Relaxed structures: amorphous Zn68Ge26In6 oxide

A learned potential made each cell by melting and quenching, and DFT then relaxed it at 0 K.

A cell of the glass, with its volume free (Ge12In2O57Zn30), relaxed in r2SCAN+rVV10:
101
Lattice="10.8036 0 0 0 10.8036 0 0 0 10.8036" pbc="T T T"
O 7.168 7.567 0.043
Zn 10 6.606 0.176
O 4.8 1.948 0.298
Ge 2.244 7.819 0.325
Zn 8.336 9.155 0.429
O 9.733 0.054 0.497
O 1.378 1.527 0.456
Zn 5.453 8.309 0.641
O 3.205 6.206 0.734
Ge 5.301 3.58 0.758
O 0.656 7.704 1.047
O 6.581 10.025 1.018
Zn 8.875 3.608 1.111
Zn 3.147 1.713 1.247
Zn 6.946 6.069 1.21
O 3.481 8.772 1.159
O 8.862 5.548 1.433
Ge 0.019 0.978 1.524
O 6.882 3.53 1.552
O 1.341 4.318 1.627
O 4.132 3.908 2.052
Ge 2.82 5.108 2.118
O 10.073 2.436 2.209
Zn 10.564 8.94 2.333
O 5.64 7.042 2.371
O 8.508 8.924 2.419
O 0.547 10.64 2.767
Zn 3.988 8.127 2.949
Ge 6.941 9.841 2.858
O 2.809 1.416 3.038
Zn 6.908 2.358 3.025
Zn 9.391 6.191 3.128
O 5.136 9.885 3.184
Zn 0.511 3.518 3.314
O 7.567 0.616 3.401
O 2.737 6.302 3.377
O 10.504 7.73 3.82
Zn 2.193 10.627 3.903
O 5.257 2.148 4.09
O 2.28 3.674 4.172
Zn 6.328 7.138 4.168
O 10.479 4.949 4.33
Zn 1.006 6.497 4.378
O 2.766 8.871 4.383
Ge 3.477 2.361 4.47
O 7.014 8.963 4.542
O 7.859 3.05 4.628
O 8.086 6.458 4.553
Zn 8.952 8.517 4.625
Zn 5.171 0.207 4.702
Zn 8.424 1.184 5.087
O 3.334 0.78 5.425
Zn 6.051 3.43 5.515
O 4.762 7.134 5.472
In 8.703 4.737 5.576
Zn 2.79 4.951 5.603
Ge 3.221 7.927 5.785
O 9.022 10.142 5.788
O 4.142 3.503 5.885
O 0.211 1.899 5.989
O 2.028 6.687 6.047
Zn 7.219 9.44 6.471
O 5.925 0.222 6.643
O 6.832 4.831 6.569
Zn 10.136 0.411 6.883
Zn 5.839 6.5 6.979
O 8.338 1.706 7.077
Ge 0.521 3.124 7.178
O 1.886 4.164 7.155
O 3.3 8.989 7.217
Zn 3.883 0.227 7.318
O 9.868 4.245 7.275
O 7.068 7.865 7.442
Ge 6.826 1.276 7.819
In 3.674 3.325 8.007
O 4.621 5.364 8.132
O 2.764 1.499 8.181
O 5.779 2.642 8.225
Zn 6.53 4.44 8.556
O 10.596 0.097 8.676
O 0.293 2.795 8.928
Ge 3.539 8.75 9.002
Ge 9.517 4.219 9.079
O 8.127 5.34 9.087
Zn 7.823 7.337 9.061
O 4.5 10.235 9.151
O 7.276 0.411 9.282
Zn 1.406 0.994 9.357
O 2.444 7.049 9.399
Zn 0.119 9.196 9.452
O 4.774 7.569 9.643
Zn 9.132 1.049 9.685
Ge 3.925 5.847 9.765
O 3.156 4.155 9.911
O 9.482 8.149 9.88
O 1.998 9.378 9.878
O 10.706 5.134 9.996
O 8.747 2.932 10.075
Zn 5.676 0.276 10.457
Zn 1.32 3.902 10.47
O 5.563 5.026 10.575

A cell of the glass, with its volume free (Ge12In2O58Zn31), relaxed in r2SCAN+rVV10:
103
Lattice="10.9025 0 0 0 10.9025 0 0 0 10.9025" pbc="T T T"
O 0.842 7.993 0.091
O 2.161 10.194 0.069
Zn 9.931 3.76 0.171
Zn 2.662 7.548 0.225
O 10.877 5.479 0.436
O 7.31 5.459 0.635
Zn 5.4 5.991 0.551
O 7.467 10.38 0.552
Zn 0.193 9.776 0.746
Zn 7.012 3.547 0.886
O 4.431 7.596 0.899
Zn 5.978 0.824 1.116
Zn 0.993 2.122 1.08
O 8.683 2.509 1.063
O 4.705 10.304 1.13
O 5.122 4.158 1.164
O 3.077 2.218 1.255
Zn 8.391 6.779 1.494
O 2.472 4.962 1.612
In 2.867 0.153 1.889
O 0.691 0.407 1.927
O 9.669 8.748 1.9
Ge 3.67 3.723 1.993
Ge 8.137 9.574 1.982
O 0.022 3.422 2.193
O 7.035 8.213 2.276
Zn 5.033 8.757 2.385
In 0.667 5.265 2.757
Zn 9.301 2.557 2.911
O 5.946 1.38 3.025
O 8.292 0.039 3.097
O 9.36 6.042 3.082
O 3.175 9.201 3.335
O 1.013 7.199 3.403
O 7.723 3.618 3.749
O 4.089 3.78 3.701
Zn 10.048 7.985 3.727
Zn 0.619 0.571 3.929
O 2.594 1.017 3.871
Ge 6.803 0.224 4.055
Zn 5.839 3.059 4.103
O 5.69 9.735 4.103
Ge 8.264 5.235 4.314
Ge 1.842 8.496 4.266
O 0.487 9.589 4.389
O 10.332 2.012 4.512
O 6.818 6.131 4.552
Zn 4.009 10.804 4.641
O 1.533 4.518 4.716
Zn 2.83 2.765 4.796
Zn 6.664 8.002 4.753
O 8.48 8.79 4.753
Zn 10.89 3.641 5.532
O 7.389 0.529 5.646
O 4.894 1.778 5.557
O 9.472 5.044 5.6
Zn 9.117 1.39 5.827
Zn 2.512 5.673 5.802
O 2.395 7.789 5.845
Ge 9.336 9.235 6.218
O 10.379 7.811 6.251
O 3.552 10.47 6.481
O 5.758 8.224 6.562
O 10.081 10.773 6.57
O 2.537 2.427 6.678
Zn 6.502 1.847 6.847
O 8.14 2.847 6.836
Zn 3.922 8.59 7.022
Ge 3.778 1.224 7.115
O 3.716 5.937 7.172
Zn 9.543 6.216 7.157
O 10.864 3.28 7.447
Zn 1.008 7.949 7.443
O 8.285 9.128 7.673
O 7.713 6.423 7.791
Ge 6.907 7.975 7.834
O 5.204 1.467 8.155
Ge 9.265 3.072 8.179
O 1.048 9.64 8.341
Zn 1.606 2.693 8.465
O 0.067 6.552 8.524
Zn 10.377 10.85 8.514
O 2.748 0.952 8.756
Ge 3.88 5.363 8.8
O 9.268 1.509 8.948
O 3.701 8.99 8.984
O 3.384 3.681 9.184
Ge 2.431 10.198 9.256
O 8.906 4.275 9.385
O 5.466 5.641 9.464
O 6.541 8.476 9.482
Zn 7.535 5.672 9.588
Zn 4.791 2.519 9.76
O 2.632 6.126 9.801
Zn 8.356 9.123 9.962
Ge 10.656 6.848 10.24
O 0.762 2.977 10.258
O 9.817 10.315 10.283
O 8.957 7.292 10.439
Zn 5.018 9.072 10.481
Zn 8.544 1.046 10.686
O 6.367 2.062 10.662
Zn 1.782 4.587 10.656

A cell of the glass, with its volume free (Ge12In2O57Zn30), relaxed in r2SCAN+rVV10:
101
Lattice="10.8027 0 0 0 10.8027 0 0 0 10.8027" pbc="T T T"
O 8.619 1.853 0.037
Zn 10.489 1.892 0.228
Ge 4.849 3.825 0.31
Zn 0.458 9.359 0.252
Zn 8.408 10.785 0.354
O 4.085 10.748 0.456
O 1.119 0.696 0.585
O 7.264 7.287 0.697
O 6.613 10.333 0.763
O 1.28 5.051 0.891
O 4.533 7.892 0.931
Zn 2.933 6.503 0.997
Zn 8.648 5.977 1.149
O 2.017 8.492 1.107
O 5.85 2.679 1.213
Zn 7.88 2.983 1.42
O 9.676 9.725 1.43
O 4.527 5.134 1.482
Ge 3.582 9.366 1.476
Zn 5.536 0.836 1.649
Zn 6.406 8.683 1.801
O 10.351 3.039 1.958
Ge 1.012 3.921 2.278
O 7.798 4.718 2.428
Zn 1.268 0.949 2.482
O 9.666 6.878 2.519
O 2.351 2.842 2.603
Ge 9.366 8.606 2.746
Zn 5.919 5.024 2.843
O 2.586 10.368 2.767
O 4.808 9.232 2.93
O 2.466 6.772 3.061
O 7.84 1.929 3.186
Zn 1.552 8.685 3.21
O 7.717 8.849 3.314
O 5.295 0.949 3.588
O 0.507 4.878 3.717
Zn 4.223 7.53 3.669
Zn 9.619 2.31 3.84
Zn 9.118 5.432 3.876
O 10.612 8.961 3.963
O 0.294 1.226 4.063
Ge 6.427 2.113 4.178
Zn 3.45 2.82 4.215
O 5.402 3.581 4.261
O 5.592 6.389 4.291
Zn 3.885 10.525 4.274
Ge 1.805 5.858 4.433
Zn 7.056 7.656 4.65
O 3.015 8.685 4.792
O 3.045 4.708 4.866
O 9.08 3.804 5.077
O 8.717 6.745 5.324
O 3.345 1.27 5.472
Zn 1.319 1.037 5.588
Zn 10.266 7.938 5.556
O 1.213 6.939 5.681
O 6.975 2.101 5.909
In 4.813 5.105 5.931
Ge 7.861 3.65 6.3
Ge 2.392 8.672 6.429
O 6.649 8.384 6.454
O 1.223 9.967 6.512
O 6.758 4.95 6.619
O 3.957 9.536 6.992
Zn 7.931 6.872 7.088
Zn 4.186 0.795 7.205
O 1.011 2.073 7.19
O 4.373 6.8 7.18
O 9.213 0.589 7.362
O 9.738 8.337 7.409
Ge 5.222 8.377 7.436
Zn 7.391 0.923 7.592
O 3.288 4.536 7.555
O 8.489 3.312 7.923
Zn 10.175 2.418 7.982
O 2.135 7.743 7.963
Zn 1.431 0.295 8.161
O 5.757 0.609 8.269
Ge 2.904 6.087 8.327
Ge 9.53 9.902 8.254
Zn 2.407 3.014 8.418
O 3.007 1.128 8.71
Zn 0.312 7.518 8.674
O 1.066 5.641 8.829
O 7.569 6.534 8.878
O 5.457 8.534 9.139
O 0.169 10.182 9.217
Zn 7.826 4.618 9.265
O 8.214 9.717 9.394
O 0.519 3.105 9.628
O 3.583 6.197 9.912
Zn 5.646 10.348 9.866
O 6.033 4.617 10.036
Zn 8.486 7.849 10.037
Ge 0.317 4.78 10.184
In 5.644 6.731 10.248
O 3.421 3.15 10.398
O 10.365 7.661 10.375
O 9.398 4.911 10.489
Zn 2.813 1.32 10.672

A cell of the glass, with its volume free (Ge11In4O58Zn30), relaxed in r2SCAN+rVV10:
103
Lattice="10.8705 0 0 0 10.8705 0 0 0 10.8705" pbc="T T T"
O 2.49 9.2 0.014
Zn 6.845 7.471 0.446
Zn 10.761 0.404 0.463
O 2.573 6.349 0.585
Zn 3.533 4.428 0.726
O 10.385 6.497 0.722
O 10.753 9.286 0.82
O 4.895 7.862 0.953
O 4.331 0.147 1.407
O 9.136 1.058 1.373
Zn 2.794 1.505 1.398
O 7.37 9.213 1.375
Zn 7.947 4.876 1.526
O 2.384 3.305 1.737
Zn 1.641 9.52 1.783
Zn 1.135 6.494 1.864
O 1.233 0.514 2.073
Zn 5.434 9.554 2.077
O 7.04 3.32 2.333
O 7.126 6.462 2.26
O 9.626 4.189 2.461
O 4.53 4.946 2.521
Zn 8.811 2.446 2.717
Zn 5.137 6.782 2.653
In 8.518 10.355 2.679
O 1.554 8.069 3.01
Ge 5.724 3.89 3.325
Zn 2.662 4.022 3.415
O 4.769 2.393 3.522
O 1.201 5.408 3.451
O 6.508 10.615 3.544
O 4.57 8.401 3.569
Zn 0.404 1.03 3.698
Zn 8.164 7.156 3.674
Ge 10.529 4.678 3.889
O 9.335 1.039 3.984
O 9.293 8.856 3.99
Ge 5.698 1.117 4.315
Zn 0.07 7.793 4.293
Zn 2.869 7.882 4.475
O 9.691 6.115 4.57
O 6.16 4.721 4.809
O 10.812 3.254 4.869
Zn 5.568 9.184 5.005
O 4.428 0.186 5.132
O 6.936 1.917 5.229
O 7.045 7.869 5.177
O 2.808 3.883 5.281
O 1.222 0.865 5.355
O 3.934 6.598 5.519
Zn 9.077 2.108 5.627
O 1.297 8.278 5.735
Zn 5.898 6.422 5.89
Zn 1.537 2.589 6.041
In 8.572 9.066 6.007
Zn 1.44 10.137 6.25
Ge 3.175 5.231 6.347
O 8.507 3.768 6.447
In 6.45 3.469 6.578
Zn 9.034 5.557 6.651
O 8.967 0.066 6.77
O 5.745 9.719 6.935
Ge 4.524 0.171 6.959
O 9.495 7.46 6.97
O 4.59 4.606 7.24
O 5.042 1.794 7.291
O 1.803 5.715 7.317
Zn 0.636 7.513 7.423
O 3.005 10.305 7.362
O 6.76 6.124 7.61
O 2.333 2.639 7.897
O 10.583 1.974 7.963
O 0.496 9.995 8.093
Ge 10.043 0.265 8.163
Zn 8.099 7.335 8.537
O 6.606 3.358 8.729
Zn 5.208 8.963 8.67
In 4.264 3.048 8.756
O 9.052 5.449 8.85
Zn 5.209 5.978 8.897
Ge 1.041 2.458 9.06
O 3.957 7.508 9.124
Zn 2.302 10.343 9.239
Zn 2.029 5.602 9.3
O 0.888 7.285 9.34
Ge 7.608 4.597 9.431
O 4.408 10.65 9.359
O 6.754 8.402 9.549
O 9.262 0.38 9.727
O 9.218 8.45 9.667
O 3.802 4.815 9.755
O 0.869 3.999 9.865
O 1.371 1.098 10.152
Zn 7.883 9.832 10.347
Zn 10.203 4.915 10.462
O 6.626 5.649 10.455
Ge 10.611 7.953 10.535
O 6.743 0.636 10.613
Ge 5.024 0.679 10.738
Zn 8.194 1.845 10.678
O 4.241 2.251 10.677
O 8.547 3.74 10.758
Ge 3.452 7.744 10.806

A cell of the glass, with its volume free (Ge11In2O55Zn30), relaxed in r2SCAN+rVV10:
98
Lattice="10.6286 0 0 0 10.6286 0 0 0 10.6286" pbc="T T T"
O 9.141 2.446 0.064
O 6.637 6.984 0.232
O 1.037 8.71 0.171
O 7.445 9.788 0.207
O 6.425 3.719 0.268
Ge 8.138 3.906 0.308
O 3.825 7.641 0.277
O 0.112 6.054 0.4
Zn 9.936 7.863 0.376
Zn 4.885 5.827 0.526
O 2.222 2.025 0.648
O 2.892 4.974 0.679
Zn 1.99 6.849 0.676
O 4.409 0.152 0.974
Zn 0.351 1.744 1.001
Zn 6.078 1.7 1.019
Ge 7.076 8.363 1.177
Zn 8.603 0.067 1.465
Zn 3.89 9.07 1.602
O 8.73 8.298 1.894
O 8.539 4.38 1.953
Zn 3.38 1.224 2.118
O 4.704 2.646 2.081
Zn 10.499 5.178 2.132
O 0.397 3.336 2.325
O 10.165 0.625 2.363
O 7.439 1.347 2.425
O 5.32 5.503 2.447
O 5.857 8.697 2.383
O 1.151 6.891 2.609
Zn 9.151 2.482 2.756
O 2.604 9.247 3.076
Ge 5.032 3.929 3.177
Zn 9.798 7.567 3.349
Zn 1.068 10.574 3.404
Zn 1.809 3.281 3.533
O 2.36 1.393 3.683
In 5.43 7.211 3.711
Zn 7.974 4.741 3.937
O 9.662 5.77 3.908
Ge 1.916 7.823 3.915
O 3.502 6.919 4.135
Zn 6.696 1.492 4.248
O 6.407 3.513 4.194
O 3.574 3.847 4.243
O 0.222 8.936 4.237
O 9.052 3.036 4.644
O 7.145 6.476 4.62
Zn 3.569 1.769 5.172
Zn 9.431 10.005 5.185
O 5.154 0.642 5.327
Zn 3.024 5.463 5.279
O 0.212 0.782 5.384
O 1.054 3.703 5.472
Zn 0.024 5.575 5.514
O 1.478 6.907 5.519
O 5.836 8.499 5.518
O 7.949 0.69 5.55
Ge 10.409 2.5 5.591
Ge 7.231 7.471 6.081
O 3.095 9.441 6.059
O 8.655 8.488 6.196
Ge 4.82 9.794 6.294
Zn 1.665 0.065 6.612
O 2.654 1.626 6.823
O 3.423 4.74 6.97
Ge 8.039 1.514 7.099
O 9.792 5.278 7.143
Zn 2.111 7.923 7.103
O 9.67 2.366 7.245
Zn 8.057 4.562 7.447
O 7.017 6.359 7.403
O 7.034 2.913 7.498
Zn 2.343 3.261 7.598
O 4.034 7.475 7.623
O 0.714 9.339 7.813
Zn 9.32 9.096 7.968
O 5.406 9.725 7.97
O 8.36 0.204 8.231
Ge 3.646 5.903 8.269
O 1.949 6.432 8.681
In 10.592 5.675 8.997
Zn 10.255 2.248 9.096
Zn 5.614 3.335 9.109
O 2.906 10.135 9.14
O 3.607 2.934 9.233
O 1.057 3.682 9.217
O 4.956 5.303 9.249
Zn 7.548 6.672 9.234
O 9.262 7.642 9.187
Zn 4.181 8.617 9.223
Zn 6.698 10.523 9.191
O 8.521 4.89 9.496
Ge 1.225 9.853 9.511
O 5.804 1.453 9.712
Zn 3.896 1.001 9.843
O 0.237 0.6 9.875
Ge 2.455 3.55 10.438
